Relaxed crystal structures

CdZnPBr (Pna21), relaxed in r2SCAN:
{"group": "Pna2_1", "cell": {"a": 7.235, "b": 8.319, "c": 6.985}, "sites": [["Cd", "4a", 0.05, 0.0823, 0.37], ["Zn", "4a", 0.4232, 0.1538, 0.9601], ["P", "4a", 0.1165, 0.139, 0.0305], ["Br", "4a", 0.4209, 0.1187, 0.5567]]}

CdZnPBr (I212121), relaxed in r2SCAN:
{"group": "I2_12_12_1", "cell": {"a": 5.869, "b": 5.944, "c": 12.121}, "sites": [["Cd", "4a", 0.1863, 0, 0.25], ["Zn", "4b", 0.25, 0.5742, 0], ["P", "4c", 0, 0.25, 0.3851], ["Br", "4c", 0, 0.25, 0.8871]]}

CdZnAsCl (Pna21), relaxed in r2SCAN:
{"group": "Pna2_1", "cell": {"a": 7.443, "b": 8.2, "c": 6.809}, "sites": [["Cd", "4a", 0.0513, 0.0929, 0.375], ["Zn", "4a", 0.4413, 0.1406, 0.9277], ["As", "4a", 0.1333, 0.1419, 0.0169], ["Cl", "4a", 0.4246, 0.1162, 0.546]]}

Cd2ZnPSCl (Cc), relaxed in r2SCAN:
{"group": "Cc", "cell": {"a": 12.917, "b": 7.005, "c": 6.638, "beta": 90.3}, "sites": [["Cd", "4a", 0.99, 0.3691, 0.369], ["Cd", "4a", 0.6776, 0.3054, 0.408], ["Zn", "4a", 0.3693, 0.3638, 0.3689], ["P", "4a", 0.005, 0.3016, 0.0043], ["S", "4a", 0.3442, 0.3424, 0.0218], ["Cl", "4a", 0.7027, 0.3202, 1.0006]]}

Cd3ZnP8 (P21), relaxed in r2SCAN:
{"group": "P2_1", "cell": {"a": 5.268, "b": 19.486, "c": 5.234, "beta": 89.89}, "sites": [["Zn", "2a", 0.6369, 0.049, 0.1601], ["Cd", "2a", 0.665, 0.2958, 0.8803], ["Cd", "2a", 0.1414, 0.1981, 0.3564], ["Cd", "2a", 0.1412, 0.9521, 0.621], ["P", "2a", 0.3101, 0.0596, 0.8326], ["P", "2a", 0.3185, 0.3141, 0.2242], ["P", "2a", 0.7978, 0.1797, 0.702], ["P", "2a", 0.7924, 0.9386, 0.2768], ["P", "2a", -0.0177, 0.119, 0.9947], ["P", "2a", 0.4901, 0.3762, 0.5304], ["P", "2a", 0.4959, 0.1169, 0.526], ["P", "2a", 0.9648, 0.874, -0.0248]]}

Cd2Zn2PS2Br (P21), relaxed in r2SCANh:
{"group": "P2_1", "cell": {"a": 8.173, "b": 6.692, "c": 7.06, "beta": 90.83}, "sites": [["Cd", "2a", 0.116, 0.3587, 0.0311], ["Cd", "2a", 0.4046, 0.372, 0.6109], ["Zn", "2a", 0.1605, 0.9317, 0.4002], ["Zn", "2a", 0.3728, 0.8732, 0.9345], ["P", "2a", 0.1473, -0.0043, 0.0886], ["S", "2a", 0.3732, -0.0074, 0.6078], ["S", "2a", 0.388, 0.5204, 0.9328], ["Br", "2a", 0.1159, 0.5261, 0.4364]]}

Cd2Zn2AsPI2 (Pc), relaxed in r2SCANh:
{"group": "Pn", "cell": {"a": 7.285, "b": 7.431, "c": 8.724, "beta": 89.91}, "sites": [["Cd", "2a", 0.363, 0.7974, 0.087], ["Cd", "2a", 0.8696, 0.705, 0.932], ["Zn", "2a", 0.9674, 0.1534, 0.1663], ["Zn", "2a", 0.4649, 0.3337, 0.8424], ["P", "2a", 0.0353, 0.8544, 0.144], ["As", "2a", 0.5345, 0.6442, 0.8678], ["I", "2a", 0.559, 0.1695, 0.1248], ["I", "2a", 0.0599, 0.3268, 0.887]]}

CdZnAsI (Pna21), relaxed in r2SCANh:
{"group": "Pna2_1", "cell": {"a": 7.528, "b": 8.79, "c": 7.332}, "sites": [["Cd", "4a", 0.0486, 0.0806, 0.366], ["Zn", "4a", 0.4138, 0.1586, 0.9571], ["As", "4a", 0.1076, 0.1381, 0.0301], ["I", "4a", 0.4212, 0.1191, 0.5551]]}

Cd2Zn2PS2Br (P2221), relaxed in r2SCANh:
{"group": "P222_1", "cell": {"a": 5.698, "b": 11.755, "c": 5.747}, "sites": [["Cd", "2a", 0.1825, 0, 0], ["Cd", "2b", 0.2511, 0.5, 0], ["Zn", "4e", 0.224, 0.2653, 0.4711], ["P", "2c", 0, 0.1446, 0.25], ["Br", "2d", 0.5, 0.8542, 0.25], ["S", "2c", 0, 0.6306, 0.25], ["S", "2d", 0.5, 0.3703, 0.25]]}

Cd2Zn2PSe2Br (P2221), relaxed in r2SCANh:
{"group": "P222_1", "cell": {"a": 5.845, "b": 11.988, "c": 5.904}, "sites": [["Cd", "2a", 0.1854, 0, 0], ["Cd", "2b", 0.2515, 0.5, 0], ["Zn", "4e", 0.2207, 0.2541, 0.4682], ["P", "2c", 0, 0.1376, 0.25], ["Br", "2d", 0.5, 0.8612, 0.25], ["Se", "2c", 0, 0.6359, 0.25], ["Se", "2d", 0.5, 0.3648, 0.25]]}

Cd2Zn2PSeSBr (P2221), relaxed in r2SCAN:
{"group": "P222_1", "cell": {"a": 5.733, "b": 11.915, "c": 5.856}, "sites": [["Cd", "2a", 0.18, 0, 0], ["Cd", "2b", 0.2616, 0.5, 0], ["Zn", "4e", 0.2308, 0.2599, 0.4596], ["P", "2c", 0, 0.1415, 0.25], ["Br", "2d", 0.5, 0.8575, 0.25], ["Se", "2c", 0, 0.6341, 0.25], ["S", "2d", 0.5, 0.3679, 0.25]]}

Cd2Zn2PSeSBr (Pc), relaxed in r2SCAN:
{"group": "Pn", "cell": {"a": 6.821, "b": 7.102, "c": 8.242, "beta": 89.73}, "sites": [["Cd", "2a", 0.372, 0.8045, 0.113], ["Cd", "2a", 0.8848, 0.6707, 0.9031], ["Zn", "2a", 0.9479, 0.1674, 0.1301], ["Zn", "2a", 0.4005, 0.3383, 0.8375], ["P", "2a", 0.0134, 0.8531, 0.1349], ["S", "2a", 0.5144, 0.6484, 0.8571], ["Br", "2a", 0.5437, 0.1825, 0.1087], ["Se", "2a", 0.0429, 0.3298, 0.8788]]}

Cd2Zn2PSeSBr (P21), relaxed in r2SCAN:
{"group": "P2_1", "cell": {"a": 8.251, "b": 6.795, "c": 14.228, "beta": 90.74}, "sites": [["Cd", "2a", 0.0737, 0.3553, 0.0231], ["Cd", "2a", 0.6169, 0.872, 0.2258], ["Cd", "2a", 0.3988, 0.3816, 0.2939], ["Cd", "2a", 0.8829, 0.8801, 0.4608], ["Zn", "2a", 0.1381, 0.9389, 0.2131], ["Zn", "2a", 0.6505, 0.4355, 0.0486], ["Zn", "2a", 0.3678, 0.9008, 0.4623], ["Zn", "2a", 0.838, 0.3982, 0.2975], ["P", "2a", 0.1563, 0.0162, 0.0572], ["P", "2a", 0.6298, 0.5102, 0.2035], ["Br", "2a", 0.1077, 0.5416, 0.2185], ["Br", "2a", 0.6229, 0.0392, 0.039], ["S", "2a", 0.3625, 0.0089, 0.3061], ["S", "2a", 0.8613, 0.504, 0.4539], ["Se", "2a", 0.382, 0.5357, 0.4653], ["Se", "2a", 0.8886, 0.0404, 0.2908]]}
